Relaxed surfaces of BTiGa15V47C16 (P1)

Miller indices refer to the conventional cell with roughly a = 11.9 Å, b = 7.9 Å, c = 10.1 Å, alpha = 90.0°, beta = 90.0°, gamma = 90.0°. A slab's termination, or an adsorbate's site, needn't be the most stable one. Unless it was free, the lattice is the bulk crystal's, which may come from another functional.

A (001) slab (2 B, 32 C, 30 Ga, 2 Ti and 94 V atoms), relaxed in r2SCAN with the first 80 atoms held:
160
Lattice="7.8868 0 0 0.0016 11.9534 0 0 0 33.782" pbc="T T F"
V 1.486 1.455 12.325
V 6.402 1.454 12.322
V 1.481 10.51 12.324
V 6.409 10.509 12.319
V 1.664 7.449 12.447
V 6.225 7.449 12.445
V 1.676 4.495 12.455
V 6.216 4.495 12.456
V 3.948 8.979 13.248
V 3.941 0.006 13.263
V 3.942 2.971 13.271
V 3.943 5.972 13.36
C 5.917 0.005 13.643
C 1.966 0.004 13.65
C 1.972 2.967 13.689
C 5.911 2.966 13.688
C 1.98 8.987 13.678
C 5.921 8.986 13.675
C 1.973 5.973 13.764
C 5.912 5.972 13.762
V 7.884 0.012 14.053
V 7.884 2.972 14.098
V 0.006 8.981 14.103
V 7.885 5.964 14.153
V 2.316 10.479 14.949
V 5.571 10.478 14.936
V 2.306 1.479 14.961
V 5.575 1.477 14.957
V 2.323 4.451 15.034
V 5.559 4.453 15.034
V 2.329 7.497 15.018
V 5.558 7.496 15.015
Ga 7.862 10.527 16.136
Ga 7.884 1.465 16.166
Ga 7.886 4.445 16.202
Ga 7.866 7.476 16.178
Ga 3.941 2.907 16.31
Ga 3.937 5.985 16.285
Ga 3.973 9.042 16.303
Ga 3.941 11.946 16.329
V 1.615 0.01 17.547
V 6.262 0 17.538
V 1.623 2.95 17.495
V 6.261 2.947 17.491
V 1.617 5.974 17.467
V 6.259 5.972 17.453
Ti 1.598 9.011 17.456
V 6.274 9.002 17.502
V 3.943 4.458 18.32
V 3.946 7.485 18.35
V 3.944 1.471 18.467
V 3.945 10.497 18.487
C 1.937 1.493 18.83
C 5.951 1.487 18.823
C 1.977 4.466 18.76
C 5.908 4.469 18.754
C 1.975 7.458 18.779
C 5.915 7.481 18.757
C 5.957 10.467 18.826
C 1.94 10.498 18.85
V 7.884 4.481 19.127
V 7.883 7.444 19.161
V 7.885 1.438 19.491
V 0.002 10.538 19.509
V 2.312 5.958 20.043
V 5.577 5.973 20.029
V 2.319 3.004 20.092
V 5.57 3.002 20.086
V 2.33 8.953 20.092
V 5.565 8.953 20.09
V 2.129 0.017 20.206
V 5.76 0.004 20.19
B 0.001 0.012 21.256
Ga 3.949 1.469 21.31
Ga 0 3.144 21.272
Ga 3.95 4.512 21.35
Ga 7.886 5.959 21.257
Ga 3.945 7.426 21.343
Ga 0.003 8.817 21.271
Ga 3.946 10.501 21.308
V 6.393 5.999 7.427
Ti 1.406 9.069 7.35
V 1.429 2.879 7.499
V 6.847 2.906 7.548
V 1.101 5.946 7.502
V 6.529 9.011 7.526
V 6.511 11.934 7.549
V 1.088 0.046 7.613
V 3.955 4.413 8.326
V 3.961 7.491 8.324
V 3.961 1.445 8.43
V 3.957 10.541 8.439
C 5.936 4.471 8.546
C 1.971 7.5 8.525
C 1.975 4.423 8.564
C 5.934 7.483 8.615
C 1.963 1.478 8.726
C 5.961 1.468 8.673
C 1.947 10.503 8.673
C 5.966 10.474 8.711
V 0.009 4.484 9.113
V 0.014 7.456 9.105
V 0.009 1.447 9.437
V 0.014 10.532 9.441
V 2.337 5.972 9.801
V 5.538 3.015 9.902
V 5.616 5.976 9.906
V 2.299 8.946 9.931
V 2.297 3.006 10.01
V 5.551 8.94 9.956
V 5.743 0 10.111
V 2.176 11.949 10.094
B 0.001 0.006 11.198
Ga 3.956 1.486 11.207
Ga 7.876 3.141 11.22
Ga 3.946 4.534 11.219
Ga 0.017 5.971 11.196
Ga 3.93 7.414 11.21
Ga 0.007 8.819 11.203
Ga 3.941 10.47 11.203
V 1.473 1.441 22.432
V 6.413 1.438 22.429
V 1.471 10.527 22.424
V 6.416 10.525 22.422
V 1.685 4.515 22.567
V 6.206 4.516 22.568
V 1.676 7.426 22.554
V 6.213 7.429 22.553
V 3.942 8.979 23.34
V 3.94 0.004 23.388
V 3.941 2.971 23.362
V 3.941 5.975 23.492
C 1.94 0.002 23.782
C 5.941 0.001 23.779
C 1.974 2.971 23.796
C 5.909 2.97 23.793
C 1.975 8.982 23.778
C 5.911 8.982 23.775
C 1.963 5.978 23.921
C 5.92 5.978 23.919
V 7.887 8.974 24.049
V 7.884 2.979 24.067
V 7.885 5.977 24.326
V 7.886 11.952 24.318
V 2.313 1.495 25.034
V 5.567 1.494 25.029
V 2.318 10.454 25.019
V 5.569 10.453 25.018
V 2.311 4.44 25.137
V 5.57 4.439 25.134
V 2.31 7.521 25.126
V 5.572 7.522 25.122
Ga 7.882 1.653 26.287
Ga 7.884 4.342 26.331
Ga 7.883 7.621 26.321
Ga 7.886 10.289 26.278
Ga 3.943 11.946 26.328
Ga 3.942 2.916 26.395
Ga 3.942 5.987 26.391
Ga 3.942 9.037 26.388

A (001) slab (2 B, 32 C, 30 Ga, 2 Ti and 94 V atoms), relaxed in r2SCAN with the first 88 atoms held:
160
Lattice="7.8868 0 0 0.0016 11.9534 0 0 0 35.0998" pbc="T T F"
B 0.001 0.012 12.47
Ga 3.949 1.469 12.524
Ga 0.001 3.144 12.487
Ga 0 5.959 12.472
Ga 0.004 8.817 12.486
Ga 3.947 10.501 12.522
Ga 3.951 4.512 12.564
Ga 3.946 7.426 12.557
V 1.486 1.455 13.643
V 6.402 1.454 13.64
V 1.481 10.51 13.642
V 6.409 10.509 13.637
V 1.676 4.495 13.773
V 6.216 4.495 13.774
V 1.664 7.449 13.765
V 6.225 7.449 13.763
V 3.941 0.006 14.581
V 3.942 2.971 14.588
V 3.948 8.979 14.565
V 3.943 5.972 14.678
C 1.966 0.004 14.968
C 5.917 0.005 14.961
C 1.972 2.967 15.007
C 5.911 2.966 15.006
C 1.98 8.987 14.996
C 5.921 8.986 14.993
C 1.973 5.973 15.082
C 5.912 5.972 15.079
V 7.884 0.012 15.37
V 7.884 2.972 15.416
V 0.006 8.981 15.421
V 7.885 5.964 15.471
V 2.306 1.479 16.279
V 5.575 1.477 16.275
V 2.329 7.497 16.335
V 5.558 7.496 16.333
V 2.316 10.479 16.266
V 5.571 10.478 16.254
V 2.323 4.451 16.352
V 5.559 4.453 16.352
Ga 7.884 1.465 17.483
Ga 7.886 4.445 17.52
Ga 7.866 7.476 17.495
Ga 7.862 10.527 17.453
Ga 3.941 2.907 17.628
Ga 3.937 5.985 17.602
Ga 3.973 9.042 17.621
Ga 3.941 11.946 17.647
V 1.623 2.95 18.813
V 6.261 2.947 18.809
V 1.617 5.974 18.785
V 6.259 5.972 18.771
Ti 1.598 9.011 18.774
V 6.274 9.002 18.82
V 1.615 0.01 18.865
V 6.262 0 18.856
V 3.943 4.458 19.638
V 3.946 7.485 19.667
V 3.944 1.471 19.785
V 3.945 10.497 19.805
C 1.937 1.493 20.148
C 5.951 1.487 20.141
C 1.977 4.466 20.078
C 5.908 4.469 20.072
C 1.975 7.458 20.097
C 5.915 7.481 20.074
C 5.957 10.467 20.144
C 1.94 10.498 20.168
V 7.884 4.481 20.445
V 7.883 7.444 20.479
V 7.885 1.438 20.809
V 0.002 10.538 20.827
V 5.577 5.973 21.347
V 2.319 3.004 21.41
V 5.57 3.002 21.404
V 2.312 5.958 21.36
V 2.33 8.953 21.409
V 5.565 8.953 21.407
V 2.129 0.017 21.524
V 5.76 0.004 21.508
B 0.001 0.012 22.574
Ga 3.949 1.469 22.628
Ga 0 3.144 22.59
Ga 7.886 5.959 22.575
Ga 0.003 8.817 22.589
Ga 3.946 10.501 22.625
Ga 3.95 4.512 22.668
Ga 3.945 7.426 22.661
Ga 7.851 7.412 7.337
Ga 7.867 1.448 7.409
Ga 7.867 4.456 7.376
Ga 7.841 10.592 7.373
Ti 1.649 9.001 8.607
V 1.611 5.962 8.7
V 6.242 5.966 8.709
V 1.599 0.021 8.824
V 6.258 0.011 8.828
V 1.567 2.955 8.769
V 6.298 2.953 8.776
V 6.323 8.991 8.754
V 3.944 4.439 9.649
V 3.942 1.461 9.739
V 3.958 7.479 9.676
V 3.954 10.522 9.761
C 1.975 4.469 9.943
C 1.985 7.472 9.921
C 5.929 7.476 9.94
C 1.948 1.497 10.036
C 5.937 1.493 10.041
C 5.911 4.471 9.951
C 1.96 10.474 10.012
C 5.952 10.46 10.022
V 7.886 4.488 10.344
V 0.016 7.458 10.344
V 7.886 1.439 10.68
V 0.017 10.522 10.669
V 2.3 5.966 11.224
V 5.595 5.974 11.231
V 2.315 3.007 11.292
V 5.572 3.005 11.293
V 2.325 8.947 11.269
V 5.571 8.949 11.28
V 2.121 0.007 11.413
V 5.773 0 11.41
V 1.484 1.463 23.762
V 6.403 1.46 23.759
V 1.481 10.505 23.754
V 6.405 10.502 23.752
V 1.682 4.507 23.904
V 6.209 4.507 23.905
V 1.672 7.435 23.891
V 6.216 7.438 23.89
V 3.942 0.004 24.689
V 3.944 2.973 24.697
V 3.943 8.978 24.676
V 3.944 5.975 24.789
C 1.961 0.002 25.081
C 5.922 0.001 25.078
C 1.972 2.969 25.13
C 5.916 2.968 25.128
C 1.971 8.983 25.114
C 5.915 8.984 25.111
C 1.975 5.977 25.23
C 5.912 5.978 25.229
V 7.887 8.978 25.438
V 7.885 -0.001 25.451
V 0 2.977 25.451
V 0 5.975 25.491
V 2.317 1.48 26.327
V 5.571 1.479 26.326
V 2.321 10.469 26.316
V 5.569 10.469 26.315
V 2.343 4.453 26.418
V 5.546 4.453 26.417
V 2.34 7.505 26.407
V 5.55 7.505 26.406
Ga 3.945 2.907 27.724
Ga 3.945 9.042 27.716
Ga 3.946 11.948 27.679
Ga 3.945 5.987 27.75

A (010) slab (2 B, 32 C, 30 Ga, 2 Ti and 94 V atoms), relaxed in r2SCAN with the first 56 atoms held:
160
Lattice="10.1033 0 0 -0.0002 11.9534 0 0 0 28.8665" pbc="T T F"
V 8.709 1.442 12.779
V 8.71 10.497 12.785
Ti 3.738 2.941 12.897
V 3.749 5.978 12.916
V 3.777 9.003 12.923
V 3.828 11.942 12.915
V 8.832 4.503 12.963
V 8.84 7.457 12.975
C 5.132 1.454 13.239
C 5.112 10.46 13.238
C 10.063 2.966 13.279
C 5.061 4.495 13.275
C 0.046 5.979 13.272
C 5.042 7.486 13.277
C 10.074 8.986 13.272
C 10.035 11.948 13.266
V 6.488 11.936 13.429
V 1.23 1.473 13.615
V 6.373 3 13.63
V 1.299 4.455 13.628
V 6.324 5.994 13.612
V 1.316 7.501 13.622
V 6.373 8.948 13.619
V 1.243 10.473 13.606
Ga 2.61 0.006 15.239
V 4.769 1.456 15.244
Ga 7.589 1.451 15.245
V 9.633 2.973 15.247
V 4.631 4.467 15.245
Ga 7.624 4.526 15.245
Ga 2.566 5.967 15.237
V 9.745 5.98 15.242
Ga 7.631 7.44 15.25
V 4.602 7.495 15.243
Ga 2.591 9.045 15.241
V 9.655 8.981 15.242
V 4.749 10.481 15.244
Ga 7.591 10.483 15.249
V 9.648 11.946 15.241
Ga 2.585 2.91 15.272
V 1.218 1.474 16.87
V 6.371 2.998 16.864
V 1.297 4.456 16.857
V 6.31 5.979 16.877
V 1.316 7.499 16.858
V 6.368 8.95 16.87
V 1.238 10.474 16.875
V 6.472 11.948 17.061
C 10.06 2.966 17.22
C 5.038 4.471 17.214
C 0.043 5.979 17.211
C 5.036 7.483 17.208
C 10.073 8.985 17.211
C 10.027 11.947 17.217
C 5.108 1.485 17.256
C 5.104 10.465 17.251
Ga 7.347 4.548 7.034
Ga 2.357 2.843 7.087
Ga 2.429 6.016 7.065
Ga 7.521 7.38 7.082
Ga 2.348 8.962 7.083
Ga 7.367 10.593 7.132
Ga 2.645 0.025 7.245
Ga 7.6 1.397 7.195
V 4.659 1.731 7.513
V 9.502 3.146 7.529
V 4.375 4.35 7.523
V 9.51 5.806 7.486
V 4.42 7.547 7.512
V 9.629 11.764 7.533
V 9.401 9.107 7.559
V 4.569 10.218 7.553
V 6.408 2.994 8.906
V 1.336 4.456 8.879
V 6.407 8.937 8.901
V 1.292 10.47 8.945
V 1.274 1.463 9.011
V 6.391 5.973 8.995
V 1.355 7.483 8.977
V 6.53 0.013 9.208
C 5.042 4.489 9.331
C 0.028 5.979 9.317
C 5.054 7.464 9.333
C 10.074 8.981 9.347
C 5.12 1.484 9.388
C 10.059 2.954 9.361
C 5.132 10.472 9.398
C 10.045 11.947 9.384
V 8.747 4.503 9.546
V 3.707 2.961 9.614
V 3.692 5.989 9.578
V 8.786 7.46 9.553
V 3.72 8.993 9.604
V 3.843 11.952 9.702
V 8.688 1.438 9.842
V 8.684 10.502 9.837
Ga 2.433 1.431 11.282
V 5.773 1.427 11.295
V 0.384 2.978 11.295
Ga 7.545 3.145 11.296
Ga 2.461 4.492 11.255
V 5.422 4.508 11.271
V 0.405 5.985 11.268
Ga 7.553 5.991 11.296
Ga 2.493 7.496 11.288
V 5.397 7.466 11.279
Ga 7.546 8.795 11.295
V 0.379 8.977 11.288
Ga 2.459 10.477 11.295
V 5.773 10.515 11.296
V 0.362 11.936 11.311
B 7.529 11.949 11.315
V 3.788 2.949 17.545
V 8.841 4.51 17.488
V 3.742 5.974 17.543
V 8.851 7.452 17.486
V 3.779 9.004 17.548
V 3.824 0.002 17.555
V 8.696 1.448 17.66
V 8.701 10.489 17.652
Ga 7.565 3.167 19.13
Ga 7.524 5.988 19.138
Ga 7.561 8.782 19.142
B 7.587 11.942 19.137
Ga 2.422 1.436 19.163
V 5.796 1.432 19.203
V 0.324 2.975 19.219
Ga 2.478 4.451 19.161
V 0.38 5.978 19.245
Ga 2.483 7.495 19.154
V 5.345 7.471 19.244
V 0.331 8.972 19.216
Ga 2.438 10.498 19.159
V 5.781 10.511 19.19
V 0.253 11.945 19.21
V 5.36 4.498 19.251
V 8.697 1.45 20.587
V 8.708 10.481 20.602
V 3.881 11.934 20.713
V 8.805 4.542 20.798
V 3.729 5.974 20.79
V 8.816 7.425 20.817
V 3.779 8.992 20.752
Ti 3.702 2.936 20.894
C 5.09 10.454 21.233
V 6.496 11.926 21.173
C 5.119 1.443 21.255
V 6.345 3.021 21.317
C 9.985 2.977 21.295
V 6.342 8.931 21.348
C 10.008 8.976 21.303
C 9.963 11.947 21.286
V 1.142 1.495 21.379
V 1.237 4.464 21.377
C 5.018 4.505 21.367
V 6.299 6.008 21.368
C 10.081 5.983 21.373
V 1.262 7.502 21.356
C 4.982 7.486 21.354
V 1.172 10.46 21.352
